Relaxed structures: amorphous Mo70Pd30

A learned potential made each cell by melting and quenching, and DFT then relaxed it at 0 K.

A cell of the glass, with its volume free (Mo70Pd30), relaxed in r2SCAN:
100
Lattice="11.6389 0 0 0 11.6389 0 0 0 11.6389" pbc="T T T"
Pd 4.768 9.546 0.035
Mo 4.039 2.353 0.13
Pd 11.034 8.222 0.23
Mo 0.137 11.385 0.409
Pd 9.074 9.914 0.659
Mo 10.843 5.005 0.836
Mo 5.128 4.875 0.855
Mo 1.924 8.919 0.896
Mo 2.165 4.365 0.993
Pd 1.783 1.595 1.507
Pd 4.17 0.213 1.64
Pd 6.471 2.572 1.567
Pd 7.726 5.272 1.595
Mo 6.721 10.683 1.602
Mo 9.217 3.005 1.759
Mo 9.856 0.433 2.021
Mo 3.317 6.703 2.032
Mo 6.052 7.569 2.132
Mo 0.455 6.653 2.238
Mo 9.235 7.523 2.162
Mo 0.241 3.445 2.578
Mo 4.159 9.112 2.633
Mo 11.16 9.664 2.627
Mo 2.032 10.707 2.645
Pd 3.933 2.849 2.699
Mo 7.814 0.909 3.35
Mo 5.312 4.947 3.394
Mo 8.198 9.595 3.382
Mo 0.384 0.756 3.642
Pd 2.363 4.875 3.629
Pd 9.933 5.28 3.704
Mo 5.404 11.198 3.762
Mo 7.721 3.757 3.924
Mo 1.595 8.312 3.864
Mo 7.412 6.71 4.071
Mo 10.081 2.354 4.226
Pd 3.095 0.898 4.277
Mo 4.289 7.207 4.567
Mo 10.533 8.175 4.556
Pd 5.816 2.029 4.772
Mo 6.069 8.945 4.83
Mo 9.761 11.05 4.905
Pd 0.529 6.109 5.011
Pd 3.391 9.862 5.175
Pd 0.84 3.255 5.302
Mo 0.801 10.505 5.309
Pd 3.606 3.339 5.41
Mo 7.185 11.337 5.678
Mo 6.019 4.572 5.784
Mo 8.217 2.053 6.239
Mo 8.403 5.537 6.158
Pd 3.114 5.804 6.26
Mo 8.533 8.704 6.292
Mo 10.989 1.016 6.438
Pd 4.712 0.111 6.589
Mo 10.15 3.772 6.554
Pd 2.078 1.257 6.704
Pd 6.289 7.072 6.662
Mo 10.372 6.928 6.912
Mo 1.366 8.086 6.972
Pd 4.06 8.361 7.254
Mo 0.674 5.237 7.423
Mo 11.004 9.677 7.363
Pd 5.29 2.655 7.484
Mo 6.633 9.636 7.657
Mo 2.359 10.475 7.75
Mo 8.944 11.225 7.693
Pd 2.779 3.663 7.969
Pd 7.599 3.898 8.2
Mo 5.086 5.366 8.245
Mo 0.314 2.694 8.308
Mo 6.928 0.908 8.589
Mo 8.047 6.695 8.592
Mo 2.571 6.429 8.782
Mo 0.469 0.257 8.998
Mo 9.537 2.055 8.973
Mo 10.022 4.791 8.987
Mo 4.711 10.612 9.05
Mo 3.591 1.269 9.051
Mo 11.324 7.044 9.301
Mo 9.182 8.789 9.338
Mo 5.645 7.887 9.38
Mo 2.901 8.761 9.735
Mo 0.497 9.523 9.833
Mo 9.898 11.255 10.108
Mo 6.046 2.929 10.235
Pd 0.764 4.516 10.188
Mo 7.213 10.353 10.24
Pd 3.646 4.517 10.319
Mo 6.576 5.527 10.476
Mo 1.785 2.138 10.572
Pd 8.553 3.781 10.94
Mo 2.615 11.189 10.877
Pd 9.188 6.462 11.047
Mo 5.6 0.49 11.08
Pd 8.161 1.172 11.446
Mo 10.961 2.248 11.425
Mo 1.527 6.646 11.368
Mo 4.183 6.998 11.359
Pd 7.213 8.067 11.594

A cell of the glass, with its volume free (Mo70Pd30), relaxed in r2SCAN:
100
Lattice="11.642 0 0 0 11.642 0 0 0 11.642" pbc="T T T"
Mo 0.53 10.666 0.014
Mo 9.101 7.137 0.131
Mo 2.388 8.602 0.1
Mo 6.922 10.281 0.13
Mo 3.897 6.506 0.293
Mo 2.049 1.753 0.417
Pd 6.367 7.605 0.448
Pd 9.563 9.738 0.864
Mo 8.627 0.622 0.989
Mo 0.359 3.678 0.989
Pd 4.622 9.809 1.195
Mo 0.206 8.239 1.412
Mo 1.795 6.067 1.6
Mo 8.73 3.725 1.678
Mo 10.599 5.728 1.73
Mo 3.171 3.796 1.759
Mo 6.424 2.7 1.87
Mo 11.431 0.149 2.047
Pd 5.419 5.199 2.126
Pd 4.158 1.227 2.271
Mo 2.276 10.924 2.289
Mo 6.579 0.065 2.387
Pd 7.888 6.287 2.418
Mo 7.373 9.2 2.436
Mo 2.647 8.431 2.731
Pd 10.676 2.428 3.038
Pd 5.194 7.704 2.981
Mo 1.666 1.982 3.097
Mo 9.8 7.994 3.237
Mo 9.234 10.899 3.375
Mo 0.746 4.419 3.538
Pd 8.269 1.745 3.59
Pd 0.221 9.743 3.7
Mo 5 10.385 3.768
Pd 3.154 5.867 3.879
Pd 7.23 4.158 4.046
Pd 0.52 7.045 4.024
Mo 4.374 3.408 4.109
Mo 9.802 5.176 4.225
Mo 7.626 7.886 4.631
Mo 3.274 0.769 4.753
Mo 5.908 1.584 4.772
Mo 0.486 0.478 4.982
Pd 5.653 6.006 5.039
Pd 2.616 9.851 5.006
Mo 7.228 10.552 5.214
Pd 2.047 3.06 5.485
Mo 9.846 9.439 5.509
Mo 5.133 8.561 5.604
Pd 9.358 0.647 5.717
Mo 10.959 2.838 5.687
Mo 8.466 3.132 6.114
Pd 0.624 5.279 6.067
Pd 2.531 7.308 6.122
Mo 10.149 6.903 6.211
Mo 4.73 11.127 6.377
Pd 3.635 4.915 6.45
Mo 7.946 5.622 6.606
Mo 0.721 9.198 6.635
Mo 5.99 3.822 6.66
Mo 4.087 2.144 7.084
Mo 7.674 8.1 7.212
Mo 6.896 1.114 7.314
Pd 2.27 11.536 7.316
Mo 11.21 11.492 7.423
Mo 0.884 2.15 7.602
Mo 5.127 6.978 7.553
Mo 8.64 10.802 7.721
Mo 10.394 4.398 7.776
Pd 3.556 9.135 7.838
Mo 10.242 8.874 8.136
Mo 6.232 9.873 8.164
Mo 0.49 7.007 8.278
Mo 1.855 4.576 8.352
Mo 9.745 2.008 8.757
Mo 7.694 4.068 8.877
Pd 4.598 4.768 9.009
Mo 4.609 11.629 8.955
Mo 9.246 6.375 9.093
Mo 1.269 9.569 9.127
Mo 5.759 2.384 9.227
Pd 2.935 6.992 9.442
Mo 6.736 6.706 9.499
Mo 3.152 2.088 9.621
Mo 0.885 0.614 9.675
Pd 7.48 0.215 9.833
Mo 0.393 3.214 9.93
Mo 8.143 8.901 10.011
Mo 10.125 10.987 10.027
Pd 4.853 8.857 10.25
Mo 10.99 8.399 10.556
Pd 9.85 4.401 10.834
Mo 0.417 6.077 10.75
Mo 2.55 4.516 10.905
Mo 7.784 2.511 11.041
Pd 3.101 11.117 11
Pd 5.05 3.699 11.444
Mo 10.605 1.664 11.533
Pd 5.422 0.892 11.57
Mo 7.322 5.1 11.633

A cell of the glass, with its volume free (Mo70Pd30), relaxed in r2SCAN:
100
Lattice="11.6554 0 0 0 11.6554 0 0 0 11.6554" pbc="T T T"
Mo 0.245 5.812 0.155
Mo 2.369 4.312 0.561
Mo 5.437 8.252 0.721
Pd 2.936 9.842 0.743
Mo 11.04 0.427 0.819
Mo 8.965 2.551 0.796
Pd 2.506 7.149 0.764
Mo 11.603 3.27 0.936
Pd 6.402 1.146 0.953
Mo 9.831 9.823 1.07
Pd 5.044 4.81 1.173
Pd 9.06 5.275 1.25
Mo 7.127 10.297 1.64
Mo 4.098 2.387 1.754
Pd 8.15 7.783 1.845
Mo 0.635 9.544 1.81
Mo 1.745 0.627 1.895
Pd 10.828 7.396 1.963
Mo 4.68 10.948 2.254
Pd 8.821 0.631 2.524
Pd 6.939 3.096 2.768
Mo 0.592 5.167 2.784
Mo 3.123 5.711 2.93
Pd 6.332 6.065 2.937
Pd 3.749 8.319 2.952
Mo 11.032 1.994 3.116
Mo 1.864 3.151 3.35
Mo 11.073 10.826 3.438
Mo 6.273 8.735 3.51
Pd 9.46 4.213 3.558
Mo 6.477 0.495 3.666
Mo 2.245 10.382 3.746
Pd 1.286 7.655 3.877
Mo 3.594 1.134 3.958
Mo 4.492 3.891 3.961
Pd 8.506 10.115 4.101
Pd 10.447 8.392 4.428
Mo 8.082 7.233 4.655
Mo 1.089 0.833 4.993
Mo 7.009 4.561 4.999
Pd 11.212 5.8 5.028
Mo 4.872 10.273 5.043
Mo 8.556 2.296 5.055
Mo 5 7.021 5.147
Mo 11.55 3.2 5.275
Mo 2.545 5.592 5.446
Mo 10.228 0.602 5.572
Mo 5.398 1.882 5.552
Mo 2.999 8.551 5.723
Pd 0.552 9.877 5.871
Pd 2.69 2.872 5.997
Mo 7.529 11.646 5.988
Mo 7.074 8.943 6.318
Pd 9.231 4.606 6.436
Mo 4.981 4.474 6.502
Mo 3.052 11.604 6.534
Pd 9.763 7.188 6.736
Mo 0.951 7.243 6.79
Pd 9.578 9.878 6.822
Pd 6.869 6.389 7.056
Pd 7.212 2.824 7.271
Mo 0.771 4.562 7.283
Mo 5.613 11.636 7.59
Mo 4.77 9.261 7.677
Mo 3.927 6.811 7.775
Mo 10.622 2.834 7.93
Mo 0.164 11.527 7.921
Pd 9.178 0.581 8.098
Pd 4.355 2.242 8.063
Mo 2.109 9.28 8.228
Mo 1.516 1.827 8.356
Mo 3.059 4.489 8.454
Mo 11.273 8.669 8.579
Mo 8.545 8.019 8.789
Mo 7.438 10.396 8.759
Mo 8.331 5.311 8.975
Mo 10.902 6.028 9.043
Mo 5.796 4.66 9.082
Mo 3.298 11.553 9.186
Mo 6.071 7.715 9.387
Pd 8.243 2.504 9.618
Mo 1.842 6.452 9.602
Pd 5.99 1.146 9.914
Pd 0.766 3.898 9.921
Mo 10.03 10.372 9.994
Mo 10.784 1.564 10.178
Mo 3.49 8.571 10.235
Mo 5.404 10.203 10.639
Mo 1.106 10.954 10.567
Pd 4.266 3.14 10.695
Mo 9.893 4.223 10.655
Mo 4.333 6.001 10.664
Mo 9.751 7.265 10.986
Mo 0.525 8.436 10.973
Mo 8.428 0.188 11.131
Mo 1.794 1.749 11.109
Pd 7.772 9.073 11.105
Mo 7.184 6.31 11.239
Mo 6.934 3.733 11.429
Mo 3.93 0.548 11.6

A cell of the glass, with its volume free (Mo70Pd30), relaxed in r2SCAN:
100
Lattice="11.6526 0 0 0 11.6526 0 0 0 11.6526" pbc="T T T"
Mo 5.081 10.119 0.029
Mo 10.578 5.369 0.41
Mo 9.949 0.671 0.456
Pd 3.851 5.374 0.501
Pd 9.751 9.557 0.52
Mo 7.49 11.128 0.494
Mo 3.599 2.688 0.845
Mo 6.184 3.781 1.031
Mo 2.876 0.359 1.119
Mo 5.671 1.122 1.086
Pd 1.408 4.377 1.188
Pd 8.585 7.18 1.222
Mo 2.203 9.543 1.169
Mo 11.437 7.605 1.251
Pd 0.709 1.717 1.398
Mo 8.293 1.851 1.952
Mo 8.26 4.709 2.048
Mo 2.031 6.807 2.049
Pd 4.341 7.951 2.057
Pd 6.892 9.116 2.14
Pd 0.053 10.633 2.05
Pd 10.783 3.61 2.4
Mo 6.129 6.117 2.356
Mo 4.472 10.496 2.571
Pd 8.974 11.002 2.774
Pd 4.106 4.279 2.978
Mo 9.727 8.602 3.128
Mo 10.757 1.17 3.456
Mo 4.15 1.451 3.499
Mo 1.952 2.714 3.543
Mo 6.531 11.634 3.498
Mo 6.474 2.879 3.608
Mo 0.943 5.441 3.702
Pd 10.073 5.947 3.667
Pd 2.668 8.957 3.933
Mo 0.264 8.079 4.039
Mo 1.553 0.227 4.057
Mo 7.748 7.238 4.066
Mo 8.904 3.418 4.282
Pd 5.455 8.642 4.432
Mo 3.525 6.472 4.476
Pd 10.825 10.49 4.746
Mo 6.003 5.401 4.759
Mo 8.762 1.016 5.044
Mo 11.607 2.946 5.102
Pd 8.005 9.827 5.106
Mo 3.912 11.003 5.064
Pd 4.505 3.255 5.526
Mo 5.792 0.836 5.76
Pd 2.132 4.484 5.851
Mo 9.868 7.79 5.945
Pd 8.412 5.408 5.951
Mo 1.443 7.24 6.122
Mo 2.409 1.606 6.194
Pd 1.469 10.07 6.194
Mo 7.19 2.903 6.281
Mo 11.145 5.569 6.381
Mo 11.523 0.841 6.541
Pd 6.603 7.455 6.558
Mo 3.864 8.747 6.551
Pd 6.069 10.171 6.933
Pd 9.726 3.039 6.992
Mo 3.967 6.26 6.994
Pd 9.965 10.234 7.214
Mo 6.01 4.745 7.457
Pd 7.954 0.659 7.816
Pd 0.595 3.258 7.842
Mo 3.576 11.116 7.863
Mo 5.347 1.95 8.048
Mo 3.485 3.579 8.045
Mo 11.351 7.89 8.159
Mo 1.552 5.615 8.323
Mo 8.888 6.412 8.28
Mo 7.986 9.002 8.361
Mo 2.2 8.374 8.615
Mo 0.514 10.764 8.594
Mo 1.932 1.277 8.82
Mo 7.963 3.746 8.904
Mo 4.816 8.689 9.063
Mo 10.314 1.483 9.153
Pd 6.446 6.636 9.154
Mo 10.539 4.787 9.28
Mo 6.081 11.081 9.525
Mo 3.817 6.102 9.6
Mo 9.3 10.841 9.875
Pd 5.427 3.86 10.124
Mo 2.928 10.566 10.281
Mo 4.322 1.225 10.426
Pd 2.498 3.709 10.382
Mo 9.935 7.421 10.39
Mo 7.502 1.579 10.511
Mo 0.135 2.771 10.68
Mo 1.014 6.422 10.661
Mo 7.613 8.805 10.729
Mo 0.463 9.129 10.782
Mo 7.888 5.314 10.929
Mo 0.52 0.085 10.952
Mo 3.145 7.873 11.271
Mo 9.238 3.223 11.429
Pd 5.778 7.219 11.619
